Relaxed structures: GaAs/In0.4375Al0.125Ga0.4375P on GaAs(110)

Each layer is strained to the substrate's lattice, and an alloy is one quasirandom cell.

A superlattice of the two layers (Al4As32Ga46In14P32), relaxed in r2SCAN:
128
Lattice="7.9917 0 0 0 11.302 0 0 0 31.8777" pbc="T T T"
Ga 4.01 0.016 0.947
As 5.992 9.867 0.947
Ga 7.971 0.018 1.022
Ga 4.01 5.723 0.999
Ga 7.971 5.721 0.98
As 2.001 4.345 1.082
As 5.986 4.308 1.083
As 1.994 9.947 1.065
As 4 1.449 2.958
As 7.985 1.454 3.006
Ga 1.998 2.868 3.021
Ga 5.991 2.866 3.039
As 3.997 7.129 3.004
As 7.989 7.123 2.992
Ga 1.997 8.53 3.041
Ga 5.993 8.534 3.001
Ga 0 0.052 5.008
Ga 3.995 0.052 4.983
As 1.999 4.277 5.017
As 5.992 4.284 5.026
Ga 0 5.694 4.988
Ga 3.995 5.695 4.996
As 1.997 9.943 5.029
As 5.994 9.944 5
As -0.001 1.463 7.003
As 3.997 1.457 6.995
Ga 2 2.871 7.012
Ga 5.992 2.873 7.021
As 0.001 7.11 6.988
As 3.996 7.109 6.997
Ga 1.999 8.523 7.017
Ga 5.993 8.523 6.998
Ga 0 0.042 8.99
Ga 3.997 0.044 9
As 2 4.29 9.001
As 5.994 4.287 9.018
Ga 0 5.699 8.988
Ga 3.998 5.702 9.002
As 1.998 9.933 9.017
As 5.995 9.931 9.005
As 0.001 1.457 10.978
As 3.997 1.462 11.001
Ga 1.998 2.872 10.992
Ga 5.996 2.872 11.016
As 0 7.105 10.987
As 3.998 7.117 11.001
Ga 1.997 8.524 11.021
Ga 5.997 8.525 11.015
Ga 0.003 0.056 12.976
Ga 3.997 0.051 13.002
As 2.008 4.281 12.987
As 5.988 4.28 13.024
Ga 0.002 5.696 12.986
Ga 3.998 5.696 12.989
As 2.005 9.939 13.022
As 5.99 9.945 13.017
As 0.004 1.516 14.926
As 0.001 7.176 14.929
Ga 2.045 2.869 14.984
Ga 5.954 2.864 15.029
As 4.007 7.066 15.012
Ga 2.039 8.525 15.03
Ga 5.964 8.526 15.021
As 3.998 1.382 15.055
P 2.099 4.248 16.883
P 5.888 4.171 16.998
Ga 4.01 5.619 17.008
In 7.972 5.625 17.019
P 2.096 9.809 17.019
P 5.901 9.775 17.03
In 7.977 11.231 16.991
Al 4.017 11.215 17.062
Ga 5.94 2.815 18.941
Ga 2.05 8.405 18.936
P 4.101 1.295 19.009
P 7.886 1.495 18.959
In 2.052 2.807 18.95
P 3.996 7.004 18.954
P 0.002 7.144 19.046
Ga 5.946 8.393 18.976
P 5.977 4.289 20.811
P 2.103 9.837 20.807
P 2.001 4.4 20.916
Ga 4.021 5.656 20.913
Ga 7.956 5.677 20.908
P 5.883 9.721 20.948
Ga 4.032 11.19 20.923
In 7.953 11.196 20.901
P 7.887 7.043 22.842
P 3.999 1.16 22.925
P 0.006 1.364 22.932
In 2.061 2.803 22.886
In 5.939 2.799 22.884
P 4.106 6.915 22.933
In 2.047 8.401 22.898
Al 5.948 8.386 22.918
P 2.109 4.301 24.908
Ga 4.029 5.642 24.946
P 5.897 9.706 24.913
Al 4.031 11.185 24.947
P 5.884 4.191 25.002
In 7.961 5.649 24.958
P 2.092 9.819 25.012
In 7.955 11.205 24.973
P 4.109 1.28 26.903
P 7.883 1.489 26.935
In 2.056 2.802 26.926
Ga 5.939 2.811 26.91
P 3.997 7.017 26.897
Ga 2.05 8.411 26.906
Ga 5.946 8.397 26.908
P 0.002 7.154 27.004
P 5.98 4.293 28.763
P 2.099 9.845 28.763
Ga 4.033 11.193 28.841
P 1.996 4.4 28.889
Ga 4.019 5.658 28.857
Ga 7.954 5.673 28.865
P 5.89 9.723 28.872
In 7.954 11.197 28.889
P 3.996 1.237 30.797
In 5.974 2.809 30.825
In 2.01 8.398 30.836
Al 5.973 8.384 30.834
In 2.018 2.812 30.859
P 4.093 6.957 30.857
P 7.887 6.982 30.85
P 0 1.32 30.962
